Relaxed surfaces of Nd4TeSe5 (P21/m)

Miller indices refer to the conventional cell with roughly a = 7.9 Å, b = 4.2 Å, c = 16.4 Å, beta = 90.3°. A slab's termination, or an adsorbate's site, needn't be the most stable one. Unless it was free, the lattice is the bulk crystal's, which may come from another functional.

A (31-1) slab (40 Nd, 50 Se and 10 Te atoms), relaxed in r2SCAN+rVV10:
100
Lattice="14.8683 0 0 -3.5315 16.6343 0 0 0 27.4729" pbc="T T F"
Se 10.866 8.978 7.736
Te 6.415 5.501 7.876
Se 6.847 12.546 8.053
Se 8.424 0.271 8.323
Nd 9.064 6.998 8.597
Nd 9.439 11.443 8.712
Nd 7.365 15.332 8.718
Se 10.109 14.386 9.01
Se -2.431 11.664 9.205
Nd 7.16 2.753 9.369
Se 9.664 4.176 9.418
Se 12.04 1.312 9.723
Nd 0.189 12.692 9.714
Se 7.564 9.179 9.858
Te 2.737 5.983 10.046
Nd 12.783 8.937 10.137
Se 3.13 12.972 10.156
Se -1.339 15.184 10.197
Se 4.946 0.933 10.312
Nd 12.412 4.247 10.345
Nd 14.713 0.277 10.363
Te 0.904 9.793 10.416
Se 0.272 3.226 10.512
Nd 5.541 7.023 10.488
Nd 5.898 11.746 10.669
Nd 3.823 15.805 10.738
Se 10.66 6.961 10.979
Se 6.509 14.68 11.319
Nd 3.275 3.193 11.485
Nd 11.605 13.204 11.544
Se 6.01 4.394 11.648
Se 8.879 11.827 11.58
Se 8.401 1.713 12.015
Se 4.307 9.464 12.035
Te -0.825 6.464 12.143
Nd 8.915 4.859 12.331
Nd 11.109 0.721 12.457
Se -0.265 13.034 12.508
Nd 2.077 7.596 12.63
Nd 9.242 9.025 12.551
Se 9.91 15.509 12.558
Nd 0.276 15.995 12.677
Se 1.433 1.098 12.77
Se 11.566 3.626 12.9
Te 12.146 10.192 12.851
Nd 2.431 11.864 12.862
Se 7.018 7.199 13.132
Se 2.949 14.999 13.438
Nd -0.224 3.467 13.565
Se 5.377 12.149 13.679
Se 2.418 4.789 13.794
Nd 8.019 13.471 13.908
Se 4.846 1.939 14.035
Se 0.777 9.739 14.341
Nd 5.364 5.074 14.611
Te 10.518 6.745 14.622
Se 11.097 13.312 14.573
Se 6.362 15.84 14.702
Nd 7.519 0.943 14.796
Nd 5.718 9.342 14.843
Se 12.754 1.429 14.915
Nd -1.447 7.913 14.922
Se 8.06 3.904 14.965
Nd -3.314 16.217 15.015
Nd -1.12 12.079 15.142
Te 8.62 10.474 15.33
Se 3.488 7.473 15.438
Se -0.606 15.224 15.457
Se 1.785 12.544 15.825
Nd 11.059 3.733 15.929
Se -1.084 5.11 15.893
Nd 4.52 13.745 15.988
Se 1.286 2.258 16.153
Se 12.003 9.976 16.494
Nd 3.972 1.133 16.735
Nd 1.897 5.191 16.804
Nd 2.254 9.914 16.985
Se 7.524 13.712 16.961
Nd 11.482 0.026 17.11
Te 6.891 7.145 17.057
Nd 10.252 12.691 17.128
Se 2.849 16.005 17.161
Se 9.134 1.754 17.276
Se 4.665 3.966 17.317
Nd 9.88 8.001 17.336
Te 5.058 10.955 17.427
Se 0.231 7.759 17.615
Se 10.623 15.626 17.749
Nd 7.606 4.245 17.759
Se -1.869 12.762 18.054
Nd 0.635 14.185 18.103
Se 10.226 5.274 18.268
Se 12.555 2.552 18.463
Nd 0.43 1.605 18.754
Nd 13.224 5.495 18.76
Nd -1.269 9.94 18.876
Se 2.903 0.032 19.15
Se 0.948 4.392 19.42
Te 1.38 11.436 19.597
Se 11.797 7.96 19.737
